Relaxed surfaces of RhAlO3 (R3c)

Miller indices refer to the conventional cell with roughly a = 5.0 Å, c = 13.4 Å. A slab's termination, or an adsorbate's site, needn't be the most stable one. Unless it was free, the lattice is the bulk crystal's, which may come from another functional.

A (01-12) slab (6 Al, 18 O and 6 Rh atoms), relaxed in r2SCAN with the first 10 atoms held:
30
Lattice="4.968 0 0 0 5.3121 0 0 0 23.7752" pbc="T T F"
O 3.358 1.144 10.791
O 4.093 3.8 10.791
Al 0 2.023 11.115
Al 2.484 4.679 11.115
O 0.98 0.555 11.709
O 1.504 3.212 11.709
Rh 2.484 1.606 12.551
Rh 0 4.262 12.551
O 4.338 2.394 12.984
O 3.113 5.05 12.984
O 1.611 0.648 7.133
O 0.873 3.304 7.133
Al 0.183 1.644 7.613
Al 2.301 4.3 7.613
O 3.993 0.199 7.969
O 3.459 2.855 7.969
Rh 2.515 1.236 8.878
Rh 4.937 3.892 8.878
O 0.644 2.036 9.38
O 1.84 4.692 9.38
O 1.608 1.475 14.373
O 0.876 4.131 14.373
Al 4.922 2.338 14.783
Al 2.53 4.994 14.783
O 3.983 0.87 15.297
O 3.469 3.526 15.297
Rh 2.407 1.939 16.106
Rh 0.077 4.595 16.106
O 1.84 0.079 16.504
O 0.644 2.735 16.504

A (11-20) slab (10 Al, 30 O and 10 Rh atoms), relaxed in r2SCAN:
50
Lattice="5.3121 0 0 0.666 7.2426 0 0 0 26.2359" pbc="T T F"
O 0.234 1.705 7.251
O 3.764 4.373 7.351
O 2.411 6.559 7.58
Rh 4.018 2.552 8.101
Al 1.544 1.028 8.2
Rh 4.266 6.134 8.18
Al 2.158 4.769 8.257
O 2.054 2.984 8.743
O 3.447 0.764 8.988
O 0.594 5.276 9.129
O 3.27 5.339 9.695
O 0.771 0.751 9.824
O 4.657 2.925 9.99
Al 4.298 1.066 10.6
Rh 1.25 2.524 10.614
Al 4.725 4.692 10.646
Rh 1.616 6.151 10.654
O 5.061 6.56 11.276
O 1.154 4.378 11.506
O 2.854 1.678 11.611
O 0.208 1.679 12.138
O 3.807 4.376 12.239
O 2.389 6.578 12.504
Al 1.679 1.089 13.109
Rh 3.925 2.514 13.111
Al 2.012 4.711 13.127
Rh 4.258 6.135 13.125
O 2.056 2.956 13.732
O 3.474 0.755 13.997
O 0.541 5.3 14.098
O 3.187 5.299 14.625
O 0.821 0.757 14.73
O 4.728 2.939 14.96
Al 4.392 1.07 15.59
Rh 1.283 2.529 15.582
Al 4.631 4.687 15.635
Rh 1.583 6.145 15.622
O 4.99 6.546 16.246
O 1.104 4.372 16.412
O 2.937 1.717 16.541
O 0.262 1.655 17.107
O 3.78 4.385 17.248
O 2.387 6.605 17.493
Al 1.825 1.148 17.979
Al 1.877 4.649 18.036
Rh 3.933 2.512 18.056
Rh 4.351 6.173 18.135
O 2.078 2.938 18.656
O 3.431 0.752 18.885
O 0.567 5.327 18.985

A (0001) slab (6 Al, 18 O and 6 Rh atoms), relaxed in r2SCAN with the first 12 atoms held:
30
Lattice="4.968 0 0 -2.484 4.3024 0 0 0 27.329" pbc="T T F"
Al 0 0 11.217
Rh 0 2.868 11.641
O 1.504 0.141 12.538
O 4.093 1.232 12.538
O 1.854 2.929 12.538
Al 2.484 1.434 13.452
Rh 0 0 13.877
O 3.113 0.061 14.773
O 0.98 1.576 14.773
O 3.358 2.666 14.773
Al 0 2.868 15.688
Rh 2.484 1.434 16.112
Rh 0 0 7.501
O -0.91 1.58 8.088
O 1.571 2.724 8.088
O -0.661 4.301 8.088
Al 0 2.868 9.063
Rh 2.484 1.434 9.295
O 0.658 1.489 10.293
O -1.524 2.988 10.293
O 0.866 4.128 10.293
O -0.645 1.459 17.006
O 1.544 3.014 17.006
O -0.898 4.132 17.006
Al 0 0 18.137
Rh 0 2.868 18.267
O 3.451 0.044 19.238
O 0.797 1.292 19.238
O 3.205 2.966 19.238
Al 2.484 1.434 19.309

A (11-23) slab (10 Al, 30 O and 10 Rh atoms), relaxed in r2SCAN with the first 16 atoms held:
50
Lattice="5.3121 0 0 2.3231 8.2852 0 0 0 24.9908" pbc="T T F"
O 5.05 3.263 10.541
O 4.133 0.184 10.634
Al 2.356 0.829 11.307
Rh 4.262 6.252 11.513
O 2.394 6.629 12.177
O 0.888 1.45 12.27
Al 5.012 3.063 12.392
O 3.545 1.922 12.499
O 1.477 3.991 12.484
Rh 4.595 0.201 12.598
O 5.05 7.731 12.713
O 4.133 4.652 12.805
Al 2.356 5.297 13.478
Rh 1.939 2.435 13.684
O 5.383 2.812 14.349
O 6.201 5.919 14.441
Rh 6.585 5.782 7.474
O 3.067 0.876 7.919
O 4.729 6.019 7.915
O 3.68 3.354 8.132
O 0.626 1.373 8.176
Al 2.076 2.44 8.28
Rh 3.914 7.904 8.25
O 6.385 4.04 8.421
O 2.121 7.102 8.477
Al 4.577 4.586 9.111
Rh 4.276 1.763 9.261
O 2.428 2.179 10.085
O 3.191 5.261 10.13
Al 2.005 6.885 10.3
O 3.786 7.808 10.285
Rh 1.577 4.039 10.444
O 5.861 5.741 10.367
O 3.592 6.421 14.644
Al 5.083 7.544 14.555
O 4.493 0.205 14.666
Rh 4.583 4.668 14.743
O 2.72 3.936 14.82
O 1.872 0.831 14.937
Rh 2.038 6.974 15.845
Al 5.245 1.641 15.896
O 5.448 7.3 16.574
O 3.77 2.17 16.717
Al 2.734 3.689 16.652
Rh 2.243 0.885 16.841
O 1.273 2.596 16.832
O 4.346 4.588 16.822
O 0.414 0.138 16.975
Al 5.594 5.643 17.108
O 1.925 5.239 17.244
